Relaxed crystal structures

Eu3BeON2 (P4/mmm), relaxed in r2SCAN:
{"group": "P4/mmm", "cell": {"a": 3.661, "c": 8.263}, "sites": [["Eu", "1a", 0, 0, 0], ["Eu", "2h", 0.5, 0.5, 0.291], ["Be", "1b", 0, 0, 0.5], ["O", "1c", 0.5, 0.5, 0], ["N", "2g", 0, 0, 0.3109]]}

Eu2ON (P4/mmm), relaxed in r2SCAN:
{"group": "P4/mmm", "cell": {"a": 3.571, "c": 5.032}, "sites": [["Eu", "1a", 0, 0, 0], ["Eu", "1d", 0.5, 0.5, 0.5], ["O", "1c", 0.5, 0.5, 0], ["N", "1b", 0, 0, 0.5]]}

EuGdN2 (P4/mmm), relaxed in r2SCAN:
{"group": "P4/mmm", "cell": {"a": 3.547, "c": 4.977}, "sites": [["Eu", "1a", 0, 0, 0], ["Gd", "1d", 0.5, 0.5, 0.5], ["N", "1c", 0.5, 0.5, 0], ["N", "1b", 0, 0, 0.5]]}

EuLuN2 (P4/mmm), relaxed in r2SCAN:
{"group": "P4/mmm", "cell": {"a": 3.467, "c": 4.854}, "sites": [["Eu", "1a", 0, 0, 0], ["Lu", "1d", 0.5, 0.5, 0.5], ["N", "1c", 0.5, 0.5, 0], ["N", "1b", 0, 0, 0.5]]}

CeEuN2 (P4/mmm), relaxed in r2SCAN:
{"group": "P4/mmm", "cell": {"a": 3.588, "c": 5.028}, "sites": [["Eu", "1a", 0, 0, 0], ["Ce", "1d", 0.5, 0.5, 0.5], ["N", "1c", 0.5, 0.5, 0], ["N", "1b", 0, 0, 0.5]]}

Eu2Y2ON3 (P4/mmm), relaxed in r2SCAN:
{"group": "P4/mmm", "cell": {"a": 4.957, "c": 4.979}, "sites": [["Eu", "2f", 0, 0.5, 0], ["Y", "1b", 0, 0, 0.5], ["Y", "1d", 0.5, 0.5, 0.5], ["O", "1a", 0, 0, 0], ["N", "1c", 0.5, 0.5, 0], ["N", "2e", 0, 0.5, 0.5]]}

EuYON (P4/mmm), relaxed in r2SCAN:
{"group": "P4/mmm", "cell": {"a": 3.501, "c": 14.962}, "sites": [["Eu", "1a", 0, 0, 0], ["O", "1c", 0.5, 0.5, 0], ["Eu", "2h", 0.5, 0.5, 0.172], ["O", "2g", 0, 0, 0.1728], ["Y", "2g", 0, 0, 0.3401], ["N", "2h", 0.5, 0.5, 0.3382], ["Y", "1d", 0.5, 0.5, 0.5], ["N", "1b", 0, 0, 0.5]]}

Eu3Lu3O2N4 (P4/mmm), relaxed in r2SCAN:
{"group": "P4/mmm", "cell": {"a": 3.447, "c": 14.796}, "sites": [["Eu", "1a", 0, 0, 0], ["N", "1c", 0.5, 0.5, 0], ["Eu", "2h", 0.5, 0.5, 0.1727], ["O", "2g", 0, 0, 0.1824], ["Lu", "2g", 0, 0, 0.3434], ["N", "2h", 0.5, 0.5, 0.3432], ["Lu", "1d", 0.5, 0.5, 0.5], ["N", "1b", 0, 0, 0.5]]}

Eu3Y3O2N4 (P4/mmm), relaxed in r2SCAN:
{"group": "P4/mmm", "cell": {"a": 3.509, "c": 14.931}, "sites": [["Eu", "1a", 0, 0, 0], ["N", "1c", 0.5, 0.5, 0], ["Eu", "2h", 0.5, 0.5, 0.1684], ["O", "2g", 0, 0, 0.1754], ["Y", "2g", 0, 0, 0.3388], ["N", "2h", 0.5, 0.5, 0.3385], ["Y", "1d", 0.5, 0.5, 0.5], ["N", "1b", 0, 0, 0.5]]}

EuYN2 (P4/mmm), relaxed in r2SCAN:
{"group": "P4/mmm", "cell": {"a": 3.513, "c": 14.895}, "sites": [["Eu", "1a", 0, 0, 0], ["N", "1c", 0.5, 0.5, 0], ["Eu", "2h", 0.5, 0.5, 0.1704], ["N", "2g", 0, 0, 0.1718], ["Y", "2g", 0, 0, 0.3372], ["N", "2h", 0.5, 0.5, 0.338], ["Y", "1d", 0.5, 0.5, 0.5], ["N", "1b", 0, 0, 0.5]]}

Eu2ON (P4/mmm), relaxed in HSE06:
{"group": "P4/mmm", "cell": {"a": 3.549, "c": 5.124}, "sites": [["Eu", "1a", 0, 0, 0], ["Eu", "1d", 0.5, 0.5, 0.5], ["O", "1c", 0.5, 0.5, 0], ["N", "1b", 0, 0, 0.5]]}
